Relaxed surfaces of K2H4PO5 (Cc)

Miller indices refer to the conventional cell with roughly a = 8.1 Å, b = 12.3 Å, c = 11.7 Å, beta = 92.1°. A slab's termination, or an adsorbate's site, needn't be the most stable one. Unless it was free, the lattice is the bulk crystal's, which may come from another functional.

A (11-1) slab (32 H, 16 K, 40 O and 8 P atoms), relaxed in r2SCAN with the first 42 atoms held:
96
Lattice="7.3523 0 0 -3.1308 13.3533 0 0 0 28.8713" pbc="T T F"
O 5.624 1.641 11.998
H 4.708 0.08 12.198
H 2.562 1.697 12.288
O 2.696 8.143 12.266
K -0.047 3.831 12.535
H 1.802 11.91 12.524
O 1.118 12.62 12.498
O 2.876 10.62 12.723
O 5.774 6.128 12.836
H -1.642 7.107 12.839
O 1.95 1.637 13.056
O -1.477 8.906 13.073
H 5.213 5.812 13.583
H 2.344 2.241 13.73
O 2.118 4.982 13.71
H 3.652 11.791 13.699
K 0.723 7.36 13.981
H 1.972 10.163 14.098
K -0.741 11.394 14.158
O 4.005 12.511 14.271
K 4.808 1.049 14.65
P 2.936 4.549 14.916
O 4.382 5.124 14.884
H 5.645 3.982 15.006
K 4.009 8.408 14.998
O 1.552 9.949 14.969
O 2.992 3.03 15.127
O 6.419 3.391 15.186
H 3.645 12.25 15.162
H 1.968 10.602 15.586
H -0.312 3.978 15.684
H 5.379 6.225 15.732
K 0.926 1.348 15.871
O -1.333 6.855 16.138
O -0.14 13.04 16.237
H -0.589 6.244 16.39
O 2.235 6.965 16.511
O 2.927 11.667 16.518
O -2.075 10.253 16.606
O 0.532 5.08 16.683
P 2.033 5.464 16.689
H 4.444 10.77 16.674
O 5.141 1.603 7.771
K 2.749 2.349 7.892
P 5.94 1.226 8.996
O 0.05 1.773 8.972
K 4.534 11.146 8.978
H 1.168 0.625 9.154
O 4.088 7.199 9.211
O 1.959 0.021 9.299
H 3.269 7.709 9.267
O 2.844 13.084 9.341
K -0.946 5.628 9.555
H 4.726 7.789 9.702
H 2.572 0.572 9.844
H 0.801 2.997 9.753
O 1.448 3.653 10.139
K 0.757 11.499 10.064
O 2.76 9.779 10.308
H 2.186 3.072 10.442
O -1.467 8.585 10.526
O 5.148 3.723 10.614
O 3.45 1.837 10.665
P 4.964 2.211 10.727
H 0.046 7.751 10.738
O 0.786 7.1 10.777
H 1.509 7.587 11.243
K 3.261 5.547 11.39
O -1.538 10.92 11.487
P -1.928 9.46 11.713
P 3.225 9.477 11.726
K -2.819 13.298 11.709
H -1.449 10.751 17.203
O 6.143 0.657 17.429
K 0.632 9.021 17.375
K 4.686 2.932 17.649
P 2.491 12.59 17.682
P 0.289 12.71 17.669
O 2.757 4.926 17.923
H -0.39 5.032 18.106
O -0.252 11.366 18.146
H 1.895 3.485 18.422
K 4.26 7.103 18.411
H 2.168 1.936 18.584
O 1.467 2.627 18.642
O 3.102 0.516 18.651
O -1.066 5.041 18.832
O 2.955 11.991 19.009
H 2.894 10.378 19.101
O 2.76 9.384 19.249
H -0.669 4.491 19.515
K 0.305 0.532 19.72
H 4.343 1.098 19.701
H 2.328 9.373 20.107
O 4.989 1.66 20.21
H 4.493 1.936 20.984

A (010) slab (32 H, 16 K, 40 O and 8 P atoms), relaxed in r2SCAN with the first 46 atoms held:
96
Lattice="8.0935 0 0 -0.4237 11.7177 0 0 0 30.0289" pbc="T T F"
P 1.649 2.514 12.183
K 3.845 5.861 12.346
O 0.489 3.472 12.398
H 7.412 6.915 12.394
O 6.46 6.709 12.551
O 2.44 8.892 12.778
H 4.051 9.452 12.91
O 4.953 9.809 13.082
K 6.069 3.025 13.335
H 6.258 7.129 13.416
K 7.631 10.964 13.478
H 5.303 9.153 13.743
O 3.873 1.361 13.901
H 2.22 10.12 13.918
P 2.817 2.466 14.036
H 2.767 7.832 14.075
O 3.399 3.869 14.177
K 0.872 5.428 14.322
H 2.467 11.613 14.351
O 2.108 10.755 14.664
O 3.089 7.227 14.79
O 5.668 7.991 14.844
H 4.031 7.503 14.913
H 0.196 1.644 15.116
O 7.347 1.368 15.239
O 1.833 2.132 15.185
O 6.367 4.896 15.365
H 6.726 5.754 15.678
K 4.707 11.287 15.707
O 7.234 9.727 15.852
H 7.026 1.973 15.954
P 6.652 8.325 15.993
H 6.478 4.261 16.11
O 7.708 7.22 16.128
H 1.468 3.294 16.286
H 2.423 1.271 16.612
K 3.796 5.105 16.551
K 1.811 8.884 16.694
O 1.118 3.95 16.947
H 0.216 3.593 17.119
O 6.699 3.034 17.251
O 2.625 0.85 17.478
H 3.577 1.056 17.635
O 4.324 9.331 17.631
K 0.01 0.002 17.683
P 5.484 8.373 17.846
H 3.404 1.353 8.557
O 1.582 7.914 8.79
K 0.677 10.529 9.033
H 4.933 10.467 9.09
O 5.852 10.806 9.074
O 2.7 1.09 9.154
O 3.376 9.544 9.682
H 5.898 11.525 9.733
H 2.592 1.842 9.789
P 2.655 8.189 9.828
K 1.268 5.287 10.028
H 5.165 4.119 10.063
O 3.622 7.021 10.064
K 5.887 8.514 10.613
H 6.357 1.918 10.793
O 5.121 3.475 10.775
H 4.141 3.268 10.886
O 6.669 1.039 11.063
O 2.596 3.035 11.054
H 7.634 1.135 11.284
O 0.311 9.331 11.445
K 3.3 11.562 11.532
P 1.473 8.366 11.676
O 1.197 1.081 11.863
O 1.013 6.944 12.063
O 5.272 1.085 17.966
O 5.032 6.94 18.165
P 5.731 2.507 18.352
K 7.558 5.703 18.497
O 4.57 3.472 18.584
H 3.376 6.994 18.745
O 2.411 6.897 18.966
O 6.431 8.894 18.975
H -0.118 9.127 19.142
H 2.098 7.776 19.235
O 0.863 9.334 19.254
K 2.052 2.655 19.416
O 7.881 1.162 19.965
H 0.906 9.978 19.966
K 5.103 11.145 20
P 6.913 2.331 20.2
H 6.427 7.701 20.24
O 7.634 3.685 20.347
H 2.063 5.666 20.295
H 1.098 4.608 20.939
O 6.535 6.949 20.875
K 4.936 4.67 20.996
O 2.017 4.947 20.955
O 5.841 2.055 21.239
H 7.239 7.212 21.472

A (021) slab (32 H, 16 K, 40 O and 8 P atoms), relaxed in r2SCAN with the first 41 atoms held:
96
Lattice="8.0935 0 0 3.6231 13.2282 0 0 0 27.172" pbc="T T F"
O 3.3 5.38 11.396
H 4.242 5.682 11.415
H 3.365 11.614 11.45
O 10.507 11.359 11.493
P 5.484 13.224 11.518
O 7.446 8.088 11.616
O 5.88 6.082 11.702
O 0.701 0.944 11.772
H 2.979 5.584 12.31
K 4.918 9.402 12.468
H 10.305 11.33 12.455
H 6.47 4.657 12.568
O 6.487 13.188 12.707
K 4.057 3.036 12.927
H 4.475 0.394 13.084
O 6.672 3.882 13.139
O 2.32 8.447 13.145
H 5.515 6.601 13.217
O 5.377 0.63 13.402
H 7.624 3.992 13.374
H 6.814 11.646 13.365
H 2.432 7.539 13.511
O 1.227 3.854 13.687
O 7.135 10.778 13.717
H 9.35 12.971 13.683
H 2.679 9.062 13.82
O 2.652 5.922 13.952
H 8.077 10.966 13.955
H 4.263 6.479 14.094
O 5.165 6.875 14.107
O 9.715 11.43 14.12
H 2.644 0.517 14.288
K 8.055 1.47 14.289
K 7.843 8.082 14.292
P 1.649 4.965 14.658
O 3.662 10.152 14.899
O 2.532 0.734 15.243
O 8.582 5.714 15.293
P 10.699 11.193 15.293
H 2.891 1.639 15.363
O 3.873 3.147 15.645
H 9.101 9.469 7.64
O 6.348 8.539 8.24
H 7.468 3.688 8.305
H 7.838 8.868 8.358
O 8.78 9.226 8.511
K 5.413 11.041 8.647
O 4.674 6.619 8.714
O 2.095 1.401 8.864
K 4.343 4.121 8.94
O 7.053 3.768 9.168
P 5.48 7.785 9.254
O 7.591 12.915 9.447
H 7.304 4.697 9.493
P 3.07 0.848 9.883
O 4.605 8.788 10.024
K 2.184 7.603 10.091
O 7.908 6.002 10.197
K 6.331 0.766 10.505
O 3.885 1.986 10.557
K 1.188 3.441 10.789
P 6.842 6.935 10.798
K 8.05 10.576 10.759
O 5.044 11.79 11.204
K 6.078 4.778 15.578
O 11.297 12.501 15.826
K 5.909 11.238 15.955
P 2.859 4.104 16.287
K 3.679 7.885 16.254
K 5.14 0.655 16.368
O 8.973 8.979 16.665
O 3.523 5.284 17.004
P 9.483 10.409 16.983
O 7.464 2.739 17.142
H 8.411 3.09 17.137
O 1.895 3.34 17.243
H 7.386 8.851 17.16
O 8.347 11.395 17.185
O 6.423 8.653 17.374
K 1.02 0.507 17.61
H 7.019 3.24 17.832
K 8.989 6.41 17.818
H 5.078 5.699 17.925
H 6.053 6.912 17.972
H 6.128 9.374 17.95
H 2.919 2.353 18.14
O 6.003 5.951 18.134
O 10.48 10.325 18.17
H 3.829 10.795 18.338
O 3.385 1.568 18.541
O 4.812 11.048 18.475
H 2.576 8.869 18.77
O 2.76 7.902 18.993
H 3.699 1.859 19.399
H 4.962 10.994 19.421
H 3.387 7.902 19.718

A (011) slab (48 H, 24 K, 60 O and 12 P atoms), relaxed in r2SCAN with the first 60 atoms held:
144
Lattice="8.0935 0 0 -0.4237 16.9713 0 0 0 29.4232" pbc="T T F"
H 1.256 13.9 12.098
O 0.906 14.831 12.117
O 1.833 3.569 12.253
O 3.662 10.84 12.347
K 0.01 0.291 12.437
H 2.423 1.942 12.616
H 7.026 2.903 12.669
O 3.399 5.497 12.814
O 2.625 1.025 12.909
H 6.267 14.441 12.919
K 3.845 8.197 12.991
P 2.605 11.7 13.053
H 3.577 1.054 13.167
K 3.585 15.342 13.226
O 5.274 0.823 13.419
O 1.015 9.153 13.567
O 6.46 8.634 13.745
H 7.412 8.89 13.786
H 1.468 3.575 13.854
K 5.857 11.579 13.942
O 6.155 14.34 13.893
K 0.872 6.469 14.042
O 3.187 12.771 13.97
O 6.699 2.697 14.332
H 6.514 15.158 14.298
H 6.478 4.369 14.433
O 6.367 5.347 14.378
P 1.438 10.393 14.367
H 0.216 3.178 14.646
H 6.258 8.299 14.648
P 5.696 1.563 14.695
O 1.118 3.55 14.786
O 0.277 11.21 14.911
K 0.66 13.953 14.998
O 7.496 16.497 15.048
H 6.726 5.713 15.214
K 3.796 4.634 15.347
O 4.536 2.07 15.537
O 2.44 9.978 15.482
H 2.767 8.307 15.61
O 3.089 7.372 15.666
P 6.864 0.19 15.94
K 2.023 1.084 15.86
H 4.031 7.474 15.951
H 4.051 10.269 15.977
O 2.877 15.533 15.976
H 3.819 15.813 16.091
O 5.668 7.86 16.256
H 5.303 9.46 16.337
O 4.953 10.391 16.355
O 5.456 16.1 16.491
O 7.708 6.4 16.585
K 3.633 12.822 16.676
H 6.046 14.472 16.854
H 2.556 15.434 16.907
O 7.446 1.057 17.052
O 6.248 13.555 17.148
K 7.892 3.757 17.229
H 2.22 10 17.157
P 6.652 7.26 17.291
O 7.696 15.629 8.091
O 6.159 0.395 8.279
H 3.556 2.19 8.326
K -0.219 13.19 8.589
P 6.74 16.452 8.946
K 0.293 2.736 8.989
O 3.008 2.135 9.115
O 0.95 5.248 9.345
H 5.306 7.512 9.349
O 5.114 13.75 9.291
O 2.417 13.314 9.437
H 3.362 13.614 9.383
K 1.945 16.224 9.523
H 3.263 2.929 9.674
K 4.422 11.234 9.841
O 7.969 0.275 10.003
H 2.171 8.813 10.051
O 1.999 9.798 10.051
P 5.546 14.965 10.138
O 2.456 7.207 10.162
H 3.982 7.505 10.153
O 4.957 7.809 10.195
H 2.267 13.043 10.362
P 1.509 6.024 10.51
K 5.236 1.424 10.697
O 3.857 4.004 10.793
O 4.361 15.702 10.763
H 2.29 10.109 10.922
K 7.721 8.966 11.172
O 7.126 11.8 11.181
H 6.805 12.746 11.204
O 6.517 14.417 11.255
O 0.418 6.517 11.481
H -0.038 11.882 11.497
K 6.029 5.451 11.585
O 7.341 3.038 11.744
P 2.788 4.66 11.678
H 0.009 14.726 11.71
H 0.189 3.325 11.858
O 1.625 12.284 12.014
K 7.61 10.976 17.373
H 7.202 13.597 17.411
O 0.802 13.348 17.698
O 4.935 4.742 17.781
K 1.88 7.078 18.017
H 3.375 4.493 18.124
O 2.11 9.913 18.14
H 5.047 16.158 18.093
K 4.769 1.992 18.164
O 2.403 4.251 18.231
O 7.241 8.346 18.196
H 2.513 10.75 18.521
P 5.481 5.929 18.611
O 2.227 15.25 18.551
P 1.226 14.12 18.963
H 2.031 16.738 18.984
H 2.199 4.502 19.14
H 3.896 15.823 19.071
O 4.792 16.22 19.054
O 2.376 0.753 19.212
O 4.383 6.779 19.218
O 3.369 11.99 19.16
K 4.71 9.469 19.295
K 7.775 0.161 19.495
O 6.524 5.356 19.609
O 0.044 14.664 19.746
H 6.538 3.818 19.923
K 5.608 13.673 19.953
H 2.738 0.799 20.101
O 6.601 2.82 20.106
H 7.881 5.959 20.102
P 2.449 12.723 20.178
K 0.61 9.049 20.294
O 0.71 6.283 20.367
O 7.03 11.262 20.588
H -0.098 11.58 20.675
O 1.461 11.674 20.771
H 6.411 2.758 21.045
H 0.916 5.84 21.192
O 3.25 13.492 21.19
H 2.493 10.536 21.389
H 6.662 11.367 21.47
O 2.988 9.684 21.574
H 3.255 9.743 22.493
